Relaxed structures: F-43m GaP(100) on Fdd2 TiP2S6(100)

8 cells of GaP(100) on 1 of TiP2S6(100), with [001] along [010]; the film is strained by +1.8% and −3.1% in the plane and +0.7% along its normal. The learned potential PET-MAD placed the film on the substrate, for up to three pairs of terminations. DFT then relaxed up to 6 Å on each side of the interface, with the rest of the substrate held and the rest of the film rigid, and the same atoms of each slab alone.

The interface (56 Ga, 76 P, 60 S and 10 Ti atoms), relaxed in r2SCAN+rVV10:
202
Lattice="11.07 0 0 -5.535 10.5319 0 0 0 51.84" pbc="T T F"
S 7.407 0.259 6.538
S 8.138 3.623 6.813
P 7.427 1.815 7.637
S 5.141 5.648 8.071
S 5.674 8.954 8.421
S -0.288 1.654 8.555
S 5.776 2.41 8.688
Ti 7.094 4.406 8.696
P 5.964 7.119 9.182
P 8.917 1.783 9.325
S -3.229 6.522 9.641
S 2.419 0.289 10.124
Ti 11.048 0.005 10.308
S 8.623 3.552 10.328
S 2.538 3.619 10.434
S 8.647 0.176 10.519
S 2.896 7.027 10.525
P 4.831 7.132 11.098
P 2.087 1.854 11.338
S 5.469 8.806 12.035
S 0.234 1.638 12.11
S 0.334 5.537 12.086
Ti 2.753 5.269 12.213
S 5.201 5.484 12.192
S 5.335 1.664 12.34
S 0.223 8.876 12.364
P 3.464 1.858 13.073
P 0.696 7.123 13.278
S 7.962 0.273 14.006
S 3.02 3.612 13.988
S 2.557 6.91 14.031
Ti 5.535 0.005 14.13
S -2.557 6.91 14.229
S 3.108 0.273 14.254
S 8.05 3.612 14.271
P -0.696 7.123 14.981
P 7.606 1.858 15.187
S 5.745 1.644 15.939
S 5.875 5.539 15.915
S -0.253 8.878 15.897
Ti -2.768 5.271 16.038
S -0.21 1.644 16.137
S -0.34 5.539 16.162
S 5.788 8.878 16.18
P 8.999 1.858 16.89
P 6.231 7.123 17.095
S 2.427 0.273 17.823
S 8.555 3.612 17.805
S -2.978 6.91 17.848
Ti 0 0.005 17.947
S 2.978 6.91 18.046
S 8.643 0.273 18.07
S 2.515 3.612 18.088
P 4.839 7.123 18.798
P 2.071 1.858 19.003
S 0.34 5.539 19.731
S 5.282 8.878 19.714
S 0.21 1.644 19.756
Ti 2.768 5.271 19.855
S 5.325 1.644 19.954
S 5.195 5.539 19.979
S 0.253 8.878 19.996
P 3.464 1.858 20.706
P 0.685 7.117 20.935
S 3.02 3.621 21.618
S 2.556 6.902 21.67
Ti 5.58 0.038 21.76
S 8.028 0.367 21.758
S -2.591 7.172 21.793
S 3.149 0.293 21.932
S 7.93 3.711 21.909
P -0.749 7.212 22.632
P 7.598 1.957 22.919
S 5.715 6.256 22.917
Ti 7.953 5.514 23.488
S -0.197 8.944 23.535
S 5.712 1.676 23.591
S -0.695 5.678 23.927
S 5.706 9.629 23.945
P 5.752 7.642 24.415
S -0.255 2.312 24.679
P 8.799 2.241 24.818
S 7.851 3.953 25.378
S -3.53 7.132 25.363
S 2.373 7.173 25.417
P 4.347 6.929 25.942
S 8.419 0.613 26.034
Ti 10.892 0.283 26.089
Ga 1.852 1.707 27.139
S 5.055 8.65 27.07
S 4.196 4.399 27.587
Ga 1.617 7.044 27.676
Ga 6.831 7.195 27.74
Ga 7.124 1.634 28.09
P -0.045 5.625 28.358
P 5.428 0.25 28.515
P 0.187 0.633 28.547
P -2.577 8.504 28.543
P 8.513 3.303 28.588
P 2.907 3.117 28.758
P 2.856 8.587 28.781
P 5.476 5.602 28.862
Ga 1.323 4.522 29.936
Ga -1.301 7.024 29.877
Ga 4.307 1.659 30.038
Ga 9.697 1.824 29.994
Ga -4.035 9.675 29.958
Ga 7.039 4.295 30.113
Ga 4.091 7.124 30.118
Ga 1.31 9.683 30.112
P 2.805 0.467 31.393
P 8.342 0.471 31.388
P 0.051 3.114 31.355
P 5.576 3.053 31.437
P 2.762 5.711 31.406
P -2.697 5.758 31.358
P -0.031 8.317 31.419
P 5.602 8.403 31.372
Ga 1.419 1.794 32.749
Ga -1.352 4.421 32.746
Ga 6.968 7.053 32.742
Ga 6.977 1.763 32.786
Ga 4.179 4.409 32.761
Ga 1.403 7.053 32.77
Ga -1.363 9.672 32.77
Ga 4.189 9.683 32.754
P 0.036 0.464 34.13
P 5.571 0.464 34.13
P 2.803 3.097 34.13
P 8.338 3.097 34.13
P 0.036 5.729 34.13
P 5.571 5.729 34.13
P -2.732 8.363 34.13
P 2.803 8.363 34.13
Ga 4.187 1.78 35.498
Ga 9.722 1.78 35.498
Ga 1.42 4.413 35.498
Ga 6.955 4.413 35.498
Ga -1.348 7.046 35.498
Ga 4.187 7.046 35.498
Ga -4.115 9.679 35.498
Ga 1.42 9.679 35.498
P 2.803 0.464 36.867
P 8.338 0.464 36.867
P 0.036 3.097 36.867
P 5.571 3.097 36.867
P -2.732 5.729 36.867
P 2.803 5.729 36.867
P 0.036 8.363 36.867
P 5.571 8.363 36.867
Ga 1.42 1.78 38.236
Ga 6.955 1.78 38.236
Ga -1.348 4.413 38.236
Ga 4.187 4.413 38.236
Ga 1.42 7.046 38.236
Ga 6.955 7.046 38.236
Ga -1.348 9.679 38.236
Ga 4.187 9.679 38.236
P 0.036 0.464 39.604
P 5.571 0.464 39.604
P 2.803 3.097 39.604
P 8.338 3.097 39.604
P 0.036 5.729 39.604
P 5.571 5.729 39.604
P -2.732 8.363 39.604
P 2.803 8.363 39.604
Ga 4.188 1.78 40.967
Ga 9.723 1.78 40.967
Ga 1.42 4.412 40.975
Ga 6.955 4.412 40.975
Ga -1.347 7.046 40.967
Ga 4.188 7.046 40.967
Ga -4.115 9.678 40.975
Ga 1.42 9.678 40.975
P 2.805 0.471 42.33
P 8.34 0.471 42.33
P 0.037 3.086 42.332
P 5.572 3.086 42.332
P -2.73 5.737 42.33
P 2.805 5.737 42.33
P 0.037 8.352 42.332
P 5.572 8.352 42.332
Ga 1.423 1.778 43.736
Ga 6.958 1.778 43.736
Ga -1.347 4.411 43.709
Ga 4.188 4.411 43.709
Ga 1.423 7.044 43.736
Ga 6.958 7.044 43.736
Ga -1.348 9.677 43.709
Ga 4.188 9.677 43.709
P 0.218 0.264 45.176
P 5.753 0.264 45.176
P 2.632 3.287 45.178
P 8.167 3.287 45.178
P 0.217 5.53 45.176
P 5.753 5.53 45.176
P -2.903 8.552 45.178
P 2.632 8.552 45.178
Ga 4.196 1.778 45.316
Ga 9.731 1.778 45.316
Ga -1.339 7.044 45.316
Ga 4.196 7.044 45.316

The strained slab of F-43m GaP(100) alone (56 Ga and 56 P atoms), relaxed in r2SCAN+rVV10:
112
Lattice="11.07 0 0 -5.535 10.5319 0 0 0 30.24" pbc="T T F"
Ga 1.428 1.798 6.6
Ga 6.964 1.798 6.599
Ga 1.428 7.064 6.599
Ga 6.963 7.064 6.599
P -0.132 0.286 6.806
P 5.403 0.286 6.805
P 2.988 3.311 6.805
P 8.523 3.311 6.804
P -0.132 5.552 6.804
P 5.403 5.552 6.804
P -2.547 8.576 6.804
P 2.988 8.576 6.804
Ga 4.196 1.799 8.25
Ga 9.73 1.799 8.25
Ga -1.339 7.064 8.249
Ga 4.196 7.065 8.249
Ga 1.428 4.432 8.276
Ga 6.963 4.432 8.276
Ga -4.106 9.697 8.276
Ga 1.429 9.697 8.276
P 2.815 0.488 9.649
P 8.35 0.488 9.649
P 0.041 3.109 9.649
P 5.576 3.109 9.649
P -2.72 5.754 9.649
P 2.815 5.754 9.649
P 0.041 8.375 9.649
P 5.576 8.375 9.649
Ga 1.427 1.798 11.017
Ga 6.962 1.798 11.017
Ga -1.341 4.431 11.014
Ga 4.194 4.431 11.014
Ga 1.427 7.064 11.016
Ga 6.962 7.064 11.017
Ga -1.34 9.696 11.014
Ga 4.195 9.696 11.014
P 0.043 0.48 12.383
P 5.579 0.48 12.383
P 2.811 3.114 12.383
P 8.346 3.114 12.383
P 0.043 5.746 12.383
P 5.579 5.746 12.383
P -2.724 8.379 12.383
P 2.811 8.379 12.383
Ga 4.195 1.797 13.752
Ga 9.73 1.797 13.752
Ga 1.427 4.43 13.752
Ga 6.962 4.43 13.752
Ga -1.34 7.063 13.752
Ga 4.195 7.063 13.752
Ga -4.108 9.696 13.752
Ga 1.427 9.696 13.752
P 2.811 0.48 15.12
P 8.346 0.48 15.12
P 0.043 3.114 15.12
P 5.579 3.114 15.12
P -2.724 5.746 15.12
P 2.811 5.746 15.12
P 0.043 8.379 15.12
P 5.579 8.379 15.12
Ga 1.427 1.797 16.489
Ga 6.962 1.797 16.489
Ga -1.34 4.43 16.489
Ga 4.195 4.43 16.489
Ga 1.427 7.063 16.489
Ga 6.962 7.063 16.489
Ga -1.34 9.696 16.489
Ga 4.195 9.696 16.489
P 0.043 0.48 17.858
P 5.579 0.48 17.858
P 2.811 3.114 17.858
P 8.346 3.114 17.858
P 0.043 5.746 17.858
P 5.579 5.746 17.858
P -2.724 8.379 17.858
P 2.811 8.379 17.858
Ga 4.196 1.797 19.22
Ga 9.731 1.797 19.22
Ga 1.428 4.429 19.229
Ga 6.963 4.429 19.229
Ga -1.339 7.063 19.22
Ga 4.196 7.063 19.22
Ga -4.107 9.695 19.229
Ga 1.428 9.695 19.229
P 2.812 0.488 20.583
P 8.347 0.488 20.583
P 0.045 3.103 20.586
P 5.58 3.103 20.586
P -2.723 5.754 20.583
P 2.812 5.754 20.583
P 0.045 8.369 20.586
P 5.58 8.369 20.586
Ga 1.431 1.795 21.99
Ga 6.966 1.795 21.99
Ga -1.34 4.428 21.962
Ga 4.195 4.428 21.962
Ga 1.431 7.061 21.99
Ga 6.966 7.061 21.99
Ga -1.34 9.694 21.962
Ga 4.195 9.694 21.962
P 0.225 0.281 23.43
P 5.76 0.281 23.43
P 2.64 3.303 23.431
P 8.175 3.303 23.431
P 0.225 5.547 23.43
P 5.76 5.547 23.43
P -2.895 8.569 23.431
P 2.64 8.569 23.431
Ga 4.203 1.795 23.57
Ga 9.738 1.795 23.57
Ga -1.332 7.061 23.57
Ga 4.203 7.061 23.57

The interface (56 Ga, 76 P, 60 S and 10 Ti atoms), relaxed in r2SCAN+rVV10:
202
Lattice="11.07 0 0 -5.535 10.5319 0 0 0 53.76" pbc="T T F"
S 7.407 0.259 6.858
S 8.138 3.623 7.133
P 7.427 1.815 7.958
S 5.141 5.648 8.391
S 5.674 8.954 8.741
S -0.288 1.654 8.875
S 5.776 2.41 9.009
Ti 7.094 4.406 9.016
P 5.964 7.119 9.503
P 8.917 1.783 9.646
S -3.229 6.522 9.961
S 2.419 0.289 10.444
Ti 11.048 0.005 10.628
S 8.623 3.552 10.648
S 8.647 0.176 10.839
S 2.538 3.619 10.755
S 2.896 7.027 10.846
P 4.831 7.132 11.418
P 2.087 1.854 11.658
S 0.234 1.638 12.431
S 0.334 5.537 12.406
S 5.469 8.806 12.355
Ti 2.753 5.269 12.533
S 5.201 5.484 12.512
S 5.335 1.664 12.66
S 0.223 8.876 12.684
P 3.464 1.858 13.393
P 0.696 7.123 13.598
S 7.962 0.273 14.326
S 3.02 3.612 14.309
Ti 5.535 0.005 14.45
S 2.557 6.91 14.351
S -2.557 6.91 14.549
S 3.108 0.273 14.574
S 8.05 3.612 14.591
P -0.696 7.123 15.302
P 7.606 1.858 15.507
S 5.875 5.539 16.235
S -0.253 8.878 16.217
S 5.745 1.644 16.259
Ti -2.768 5.271 16.358
S -0.21 1.644 16.457
S -0.34 5.539 16.482
S 5.788 8.878 16.5
P 8.999 1.858 17.21
P 6.231 7.123 17.415
S 2.427 0.273 18.143
S 8.555 3.612 18.125
S -2.978 6.91 18.168
Ti 0 0.005 18.267
S 8.643 0.273 18.39
S 2.515 3.612 18.408
S 2.978 6.91 18.366
P 4.839 7.123 19.118
P 2.071 1.858 19.324
S 5.282 8.878 20.034
S 0.21 1.644 20.076
S 0.34 5.539 20.051
Ti 2.768 5.271 20.175
S 5.325 1.644 20.274
S 5.195 5.539 20.299
S 0.253 8.878 20.316
P 3.464 1.858 21.027
P 0.684 7.12 21.252
S 8.051 0.263 21.806
S 3.016 3.619 21.938
S 2.554 6.896 21.995
Ti 5.607 0.029 22.062
S 8.175 3.643 22.069
S 3.183 0.307 22.286
S -2.602 7.154 22.288
P 7.79 1.861 22.987
P -0.694 7.2 22.987
S 5.825 5.685 23.582
Ti 8.122 5.329 23.803
S 5.971 1.668 23.852
S -0.115 8.943 23.864
S -0.496 5.619 24.189
S 6.095 8.997 24.321
S 0.077 1.757 24.356
P 9.192 1.965 24.704
P 5.64 7.034 25.196
S 8.493 3.645 25.564
S 2.57 5.248 25.847
S -3.367 6.785 25.941
S 8.798 0.325 26.016
Ti -5.267 10.422 26.073
P 4.446 5.404 26.719
P 2.09 0.759 27.317
P 1.385 6.103 27.457
P 7.87 1.453 27.62
S 4.961 3.402 27.577
S 5.04 8.745 27.573
P 8.059 5.553 27.653
Ga 3.454 6.864 28.566
Ga 3.442 2.054 28.785
Ga 0.418 4.348 28.788
Ga 9.625 2.505 28.908
Ga -4.676 10.082 28.906
Ga 6.354 4.635 29.018
Ga 1.389 10.396 29.086
Ga -2.208 7.023 29.215
P 5.008 0.773 30.124
P 2.338 8.565 30.112
P 2.145 3.387 30.21
P 4.939 6.024 30.245
P 10.55 0.803 30.304
P 7.83 3.37 30.315
P -0.504 5.976 30.323
P -3.325 8.72 30.262
Ga 6.368 2.074 31.62
Ga 3.568 4.68 31.587
Ga 0.889 7.386 31.58
Ga 6.325 7.359 31.611
Ga -1.849 9.985 31.599
Ga 3.617 9.962 31.569
Ga 0.891 2.05 31.656
Ga -1.94 4.727 31.713
P 2.278 0.739 32.997
P 7.763 0.741 32.969
P -0.518 3.383 33.008
P 4.984 3.399 32.976
P 2.233 6.035 32.974
P 7.73 6.065 33.004
P -0.51 8.655 32.976
P 4.984 8.68 32.99
Ga 3.618 2.081 34.353
Ga 9.153 2.081 34.353
Ga 0.85 4.714 34.353
Ga 6.385 4.714 34.353
Ga -1.917 7.347 34.353
Ga 3.618 7.347 34.353
Ga -4.685 9.98 34.353
Ga 0.85 9.98 34.353
P 5.001 0.765 35.722
P 10.536 0.765 35.722
P 2.234 3.398 35.722
P 7.769 3.398 35.722
P -0.534 6.031 35.722
P 5.001 6.031 35.722
P -3.301 8.664 35.722
P 2.234 8.664 35.722
Ga 0.85 2.081 37.091
Ga 6.385 2.081 37.091
Ga -1.917 4.714 37.091
Ga 3.618 4.714 37.091
Ga 0.85 7.347 37.091
Ga 6.385 7.347 37.091
Ga -1.917 9.98 37.091
Ga 3.618 9.98 37.091
P 2.234 0.765 38.459
P 7.769 0.765 38.459
P -0.534 3.398 38.459
P 5.001 3.398 38.459
P 2.234 6.031 38.459
P 7.769 6.031 38.459
P -0.534 8.664 38.459
P 5.001 8.664 38.459
Ga 3.618 2.081 39.828
Ga 9.153 2.081 39.828
Ga 0.85 4.714 39.828
Ga 6.385 4.714 39.828
Ga -1.917 7.347 39.828
Ga 3.618 7.347 39.828
Ga -4.685 9.98 39.828
Ga 0.85 9.98 39.828
P 5.004 0.768 41.205
P 10.539 0.768 41.205
P 2.236 3.4 41.175
P 7.771 3.4 41.175
P -0.531 6.034 41.205
P 5.004 6.034 41.205
P -3.299 8.665 41.175
P 2.236 8.665 41.175
Ga 0.876 2.099 42.556
Ga 6.411 2.099 42.556
Ga -1.94 4.705 42.557
Ga 3.595 4.705 42.557
Ga 0.876 7.365 42.556
Ga 6.411 7.365 42.556
Ga -1.94 9.971 42.557
Ga 3.595 9.971 42.557
P -0.529 3.405 43.921
P 5.006 3.405 43.921
P -0.529 8.671 43.921
P 5.006 8.671 43.921
P 2.236 0.769 43.968
P 7.771 0.769 43.968
P 2.236 6.035 43.968
P 7.771 6.035 43.968
Ga 3.951 1.77 45.234
Ga 9.486 1.77 45.234
Ga 0.529 5.032 45.243
Ga 6.064 5.032 45.243
Ga -1.584 7.036 45.234
Ga 3.951 7.036 45.234
Ga -5.006 10.297 45.243
Ga 0.529 10.297 45.243
P 4.995 0.764 46.932
P 10.53 0.764 46.932
P -0.54 6.03 46.932
P 4.995 6.03 46.932

The strained slab of F-43m GaP(100) alone (56 Ga and 56 P atoms), relaxed in r2SCAN+rVV10:
112
Lattice="11.07 0 0 -5.535 10.5319 0 0 0 33.6" pbc="T T F"
P 7.781 6.085 6.948
P 2.095 5.798 6.973
P 1.525 1.201 7.212
P 8.084 2.287 8.029
Ga -0.463 2.521 8.215
Ga 0.723 4.716 8.495
Ga 3.07 6.932 8.585
Ga -2.213 7.018 8.65
Ga 3.063 2.034 8.725
Ga 6.633 5.228 8.655
Ga -4.41 10.286 8.908
Ga 7.057 0.353 8.96
P 4.916 0.94 9.815
P 7.66 3.485 9.866
P -0.5 6.143 9.938
P 4.917 6.202 9.908
P 2.279 8.844 9.856
P -3.202 8.686 9.999
P -0.471 0.909 10.073
P 2.173 3.625 10.105
Ga 6.278 2.24 11.317
Ga -1.868 4.761 11.265
Ga 0.835 7.533 11.272
Ga 6.354 7.455 11.336
Ga -1.847 10.078 11.325
Ga 0.932 2.176 11.448
Ga 3.643 4.869 11.371
Ga 3.628 10.112 11.354
P 2.305 0.836 12.74
P 7.727 0.904 12.676
P -0.519 3.5 12.722
P 4.99 3.542 12.737
P 7.778 6.098 12.66
P 2.221 6.2 12.687
P -0.505 8.785 12.715
P 5.006 8.791 12.713
Ga 3.626 2.199 14.074
Ga 9.161 2.199 14.074
Ga 0.858 4.831 14.074
Ga 6.394 4.831 14.074
Ga -1.909 7.464 14.074
Ga 3.626 7.464 14.074
Ga -4.677 10.097 14.074
Ga 0.859 10.097 14.074
P 5.01 0.882 15.443
P 10.545 0.882 15.443
P 2.242 3.515 15.443
P 7.777 3.515 15.443
P -0.525 6.148 15.443
P 5.01 6.148 15.443
P -3.293 8.781 15.443
P 2.242 8.781 15.443
Ga 0.859 2.199 16.811
Ga 6.393 2.199 16.811
Ga -1.909 4.831 16.811
Ga 3.626 4.831 16.811
Ga 0.858 7.464 16.811
Ga 6.393 7.464 16.811
Ga -1.909 10.097 16.811
Ga 3.626 10.097 16.811
P 2.242 0.882 18.18
P 7.777 0.882 18.18
P -0.525 3.515 18.18
P 5.01 3.515 18.18
P 2.242 6.148 18.18
P 7.777 6.148 18.18
P -0.525 8.781 18.18
P 5.01 8.781 18.18
Ga 3.626 2.199 19.549
Ga 9.161 2.199 19.549
Ga 0.858 4.831 19.549
Ga 6.394 4.831 19.549
Ga -1.909 7.464 19.549
Ga 3.626 7.464 19.549
Ga -4.677 10.097 19.549
Ga 0.859 10.097 19.549
P 5.013 0.885 20.926
P 10.548 0.885 20.926
P 2.244 3.517 20.896
P 7.779 3.517 20.896
P -0.522 6.151 20.926
P 5.013 6.151 20.926
P -3.291 8.783 20.896
P 2.244 8.783 20.896
Ga 0.884 2.216 22.276
Ga 6.419 2.216 22.276
Ga -1.932 4.822 22.277
Ga 3.603 4.822 22.277
Ga 0.884 7.482 22.276
Ga 6.419 7.482 22.276
Ga -1.932 10.088 22.277
Ga 3.603 10.088 22.277
P -0.521 3.522 23.641
P 5.014 3.522 23.641
P -0.521 8.788 23.641
P 5.014 8.788 23.641
P 2.244 0.886 23.689
P 7.779 0.886 23.689
P 2.244 6.152 23.689
P 7.779 6.152 23.689
Ga 3.96 1.887 24.955
Ga 9.495 1.887 24.955
Ga 0.537 5.149 24.963
Ga 6.072 5.149 24.963
Ga -1.575 7.153 24.955
Ga 3.96 7.153 24.955
Ga -4.998 10.415 24.963
Ga 0.537 10.415 24.963
P 5.003 0.881 26.652
P 10.538 0.881 26.652
P -0.532 6.147 26.652
P 5.004 6.147 26.652
